Relaxed surfaces of CoAs (Pnma)

Miller indices refer to the conventional cell with roughly a = 5.3 Å, b = 3.5 Å, c = 5.9 Å. A slab's termination, or an adsorbate's site, needn't be the most stable one. Unless it was free, the lattice is the bulk crystal's, which may come from another functional.

A (011) slab with C added as an adsorbate (24 As, 1 C and 24 Co atoms), relaxed in r2SCAN with the first 24 atoms held:
49
Lattice="5.2182 6.8025 0 -5.2182 6.8025 0 0 0 21.9691" pbc="T T F"
As -1.012 4.22 5.793
As -1.597 7.621 5.793
As 3.621 7.621 5.793
As -1.012 11.023 5.793
Co -0.042 2.243 6.824
Co -2.567 5.644 6.824
Co 2.651 5.644 6.824
Co -0.042 9.045 6.824
Co -0.073 6.208 6.963
Co -2.536 9.609 6.963
Co 2.682 9.609 6.963
Co -0.073 13.011 6.963
As 1.007 4.226 7.631
As -3.616 7.627 7.631
As 1.602 7.627 7.631
As 1.007 11.028 7.631
As -1.119 2.524 8.786
As -1.491 5.925 8.786
As 3.728 5.925 8.786
As -1.119 9.326 8.786
Co -0.003 0.647 9.647
Co -2.607 4.048 9.647
Co 2.612 4.048 9.647
Co -0.003 7.45 9.647
Co -0.005 4.408 9.828
Co -2.608 7.825 9.802
Co 2.603 7.825 9.842
Co 0.004 11.209 9.829
As -3.702 5.94 10.634
As 1.119 2.525 10.687
As 1.495 5.927 10.67
As 1.101 9.324 10.712
As -1.597 4.192 11.808
As -1.044 7.603 11.85
As 4.23 7.607 11.817
As -1.62 11.008 11.835
Co 0.055 5.626 12.479
Co -2.672 9.029 12.508
Co 2.607 8.987 12.5
Co 0.057 12.426 12.493
Co 2.567 6.174 12.631
Co 0.057 2.798 12.657
Co -2.759 6.075 12.67
Co 0.22 9.83 12.755
C 1.337 11.416 13.263
As 1.58 4.232 13.696
As 0.992 7.581 13.668
As -4.224 7.664 13.704
As 1.875 10.084 14.479

A (011) slab with C added as an adsorbate (24 As, 1 C and 24 Co atoms), relaxed in r2SCAN with the first 24 atoms held:
49
Lattice="5.2182 6.8025 0 -5.2182 6.8025 0 0 0 21.9691" pbc="T T F"
As -1.012 4.22 5.793
As -1.597 7.621 5.793
As 3.621 7.621 5.793
As -1.012 11.023 5.793
Co -0.042 2.243 6.824
Co -2.567 5.644 6.824
Co 2.651 5.644 6.824
Co -0.042 9.045 6.824
Co -0.073 6.208 6.963
Co -2.536 9.609 6.963
Co 2.682 9.609 6.963
Co -0.073 13.011 6.963
As 1.007 4.226 7.631
As -3.616 7.627 7.631
As 1.602 7.627 7.631
As 1.007 11.028 7.631
As -1.119 2.524 8.786
As -1.491 5.925 8.786
As 3.728 5.925 8.786
As -1.119 9.326 8.786
Co -0.003 0.647 9.647
Co -2.607 4.048 9.647
Co 2.612 4.048 9.647
Co -0.003 7.45 9.647
Co 0.007 4.412 9.824
Co 2.609 7.797 9.825
Co 0.021 11.225 9.799
Co -2.612 7.827 9.851
As 1.112 2.536 10.692
As -3.726 5.945 10.688
As 1.502 5.917 10.702
As 1.126 9.322 10.686
As -1.498 11.03 11.731
As -1.682 4.222 11.803
As -0.998 7.615 11.853
As 4.216 7.622 11.863
Co 0.075 5.529 12.537
Co 2.542 9.024 12.527
Co -2.61 9.105 12.53
Co 0.096 12.477 12.54
Co 0.042 2.92 12.652
Co 2.629 6.134 12.68
Co -2.648 6.21 12.653
Co 0.066 9.562 12.667
C 1.015 4.258 13.402
As 1.044 7.559 13.702
As -4.171 7.699 13.694
As 1.609 11.021 13.703
As 2.689 4.164 14.219

A (011) slab with O added as an adsorbate (24 As, 24 Co and 1 O atoms), relaxed in r2SCAN with the first 24 atoms held:
49
Lattice="5.2182 6.8025 0 -5.2182 6.8025 0 0 0 21.9691" pbc="T T F"
As -1.012 4.22 5.793
As -1.597 7.621 5.793
As 3.621 7.621 5.793
As -1.012 11.023 5.793
Co -0.042 2.243 6.824
Co -2.567 5.644 6.824
Co 2.651 5.644 6.824
Co -0.042 9.045 6.824
Co -0.073 6.208 6.963
Co -2.536 9.609 6.963
Co 2.682 9.609 6.963
Co -0.073 13.011 6.963
As 1.007 4.226 7.631
As -3.616 7.627 7.631
As 1.602 7.627 7.631
As 1.007 11.028 7.631
As -1.119 2.524 8.786
As -1.491 5.925 8.786
As 3.728 5.925 8.786
As -1.119 9.326 8.786
Co -0.003 0.647 9.647
Co -2.607 4.048 9.647
Co 2.612 4.048 9.647
Co -0.003 7.45 9.647
Co 0.003 4.403 9.842
Co -2.607 7.813 9.836
Co 2.606 7.783 9.827
Co 0.012 11.207 9.804
As 1.114 2.517 10.727
As -3.731 5.937 10.687
As 1.476 5.928 10.733
As 1.124 9.321 10.684
As -1.614 4.245 11.783
As -0.999 7.644 11.849
As 4.229 7.649 11.837
As -1.554 11.039 11.761
Co 2.538 9.067 12.509
Co 0.08 12.463 12.507
Co 0.059 5.722 12.574
Co -2.649 6.219 12.647
Co -2.664 9.085 12.576
Co 0.048 9.622 12.645
Co 0.03 2.764 12.684
Co 2.592 6.2 12.69
As -4.18 7.613 13.701
As 1.057 7.676 13.696
As 1.617 11.041 13.67
As 2.117 4.218 13.936
O 0.314 4.268 13.873

A (011) slab with O added as an adsorbate (24 As, 24 Co and 1 O atoms), relaxed in r2SCAN with the first 24 atoms held:
49
Lattice="5.2182 6.8025 0 -5.2182 6.8025 0 0 0 21.9691" pbc="T T F"
As -1.012 4.22 5.793
As -1.597 7.621 5.793
As 3.621 7.621 5.793
As -1.012 11.023 5.793
Co -0.042 2.243 6.824
Co -2.567 5.644 6.824
Co 2.651 5.644 6.824
Co -0.042 9.045 6.824
Co -0.073 6.208 6.963
Co -2.536 9.609 6.963
Co 2.682 9.609 6.963
Co -0.073 13.011 6.963
As 1.007 4.226 7.631
As -3.616 7.627 7.631
As 1.602 7.627 7.631
As 1.007 11.028 7.631
As -1.119 2.524 8.786
As -1.491 5.925 8.786
As 3.728 5.925 8.786
As -1.119 9.326 8.786
Co -0.003 0.647 9.647
Co -2.607 4.048 9.647
Co 2.612 4.048 9.647
Co -0.003 7.45 9.647
Co 0.003 4.412 9.809
Co -2.619 7.817 9.83
Co 0.012 11.198 9.826
Co 2.609 7.824 9.852
As 1.095 2.527 10.73
As -3.718 5.925 10.673
As 1.497 5.925 10.689
As 1.121 9.332 10.711
As -1.581 4.252 11.761
As 4.207 7.532 11.777
As -1.609 10.972 11.847
As -0.993 7.639 11.857
Co 0.081 5.649 12.509
Co -2.729 8.999 12.545
Co 0.074 12.4 12.487
Co -2.635 6.188 12.634
Co 2.694 9.014 12.632
Co 2.568 6.142 12.659
Co 0.107 9.613 12.696
Co -0.072 2.747 12.816
As 1.584 4.186 13.702
As -4.21 7.501 13.727
As 1.014 7.591 13.697
As 1.593 11.118 13.729
O -1.418 2.619 14.011

A (011) slab with O added as an adsorbate (24 As, 24 Co and 1 O atoms), relaxed in r2SCAN with the first 24 atoms held:
49
Lattice="5.2182 6.8025 0 -5.2182 6.8025 0 0 0 21.9691" pbc="T T F"
As -1.012 4.22 5.793
As -1.597 7.621 5.793
As 3.621 7.621 5.793
As -1.012 11.023 5.793
Co -0.042 2.243 6.824
Co -2.567 5.644 6.824
Co 2.651 5.644 6.824
Co -0.042 9.045 6.824
Co -0.073 6.208 6.963
Co -2.536 9.609 6.963
Co 2.682 9.609 6.963
Co -0.073 13.011 6.963
As 1.007 4.226 7.631
As -3.616 7.627 7.631
As 1.602 7.627 7.631
As 1.007 11.028 7.631
As -1.119 2.524 8.786
As -1.491 5.925 8.786
As 3.728 5.925 8.786
As -1.119 9.326 8.786
Co -0.003 0.647 9.647
Co -2.607 4.048 9.647
Co 2.612 4.048 9.647
Co -0.003 7.45 9.647
Co 0.006 4.405 9.816
Co -2.615 7.807 9.8
Co 2.602 7.808 9.799
Co 0.004 11.207 9.832
As 1.122 2.525 10.681
As -3.718 5.933 10.674
As 1.497 5.929 10.682
As 1.117 9.32 10.679
As -1.579 4.224 11.839
As -1.003 7.621 11.833
As 4.219 7.635 11.84
As -1.603 11.036 11.839
Co 0.087 5.641 12.505
Co 2.53 9.032 12.486
Co -2.67 9.05 12.497
Co 0.07 12.475 12.494
Co 0.057 2.814 12.644
Co -2.649 6.213 12.626
Co 2.576 6.213 12.644
Co 0.024 9.583 12.641
As 1.541 11.037 13.64
As 1.609 4.235 13.679
As 1.015 7.621 13.672
As -4.197 7.65 13.669
O -3.182 4.28 15.201

A (011) slab (24 As and 24 Co atoms), relaxed in r2SCAN with the first 24 atoms held:
48
Lattice="5.2182 6.8025 0 -5.2182 6.8025 0 0 0 21.9691" pbc="T T F"
As -1.012 4.22 5.793
As -1.597 7.621 5.793
As 3.621 7.621 5.793
As -1.012 11.023 5.793
Co -0.042 2.243 6.824
Co -2.567 5.644 6.824
Co 2.651 5.644 6.824
Co -0.042 9.045 6.824
Co -0.073 6.208 6.963
Co -2.536 9.609 6.963
Co 2.682 9.609 6.963
Co -0.073 13.011 6.963
As 1.007 4.226 7.631
As -3.616 7.627 7.631
As 1.602 7.627 7.631
As 1.007 11.028 7.631
As -1.119 2.524 8.786
As -1.491 5.925 8.786
As 3.728 5.925 8.786
As -1.119 9.326 8.786
Co -0.003 0.647 9.647
Co -2.607 4.048 9.647
Co 2.612 4.048 9.647
Co -0.003 7.45 9.647
Co 0.004 4.401 9.818
Co -2.612 7.801 9.819
Co 2.606 7.803 9.818
Co 0.004 11.203 9.818
As 1.12 2.525 10.682
As -3.729 5.926 10.682
As 1.492 5.926 10.682
As 1.119 9.327 10.681
As -1.602 4.226 11.836
As -1.005 7.627 11.837
As 4.213 7.627 11.838
As -1.603 11.028 11.838
Co 0.074 5.644 12.505
Co -2.681 9.045 12.506
Co 2.537 9.045 12.505
Co 0.074 12.446 12.506
Co 0.042 2.807 12.642
Co -2.65 6.209 12.641
Co 2.568 6.208 12.644
Co 0.042 9.611 12.642
As 1.593 4.232 13.674
As -4.203 7.633 13.673
As 1.016 7.634 13.673
As 1.595 11.035 13.673
